Relaxed structures from a DFT study of the gas-phase addition WOF4 + H2 → WH(OH)F4

They can include metastable forms and fragments. Learned potentials proposed many of the starting structures.

A free molecule (4 F, 2 H, 1 O and 1 W atoms, singlet), relaxed in ωB97X-D3(BJ):
8
pbc="F F F"
W -0.261 0.152 0.134
F -1.464 0.119 1.535
F -1.572 -0.705 -0.828
F 0.643 1.41 1.123
F 0.907 0.318 -1.369
H -0.755 1.501 -0.77
O 0.885 -1.288 0.386
H 1.616 -1.507 -0.211
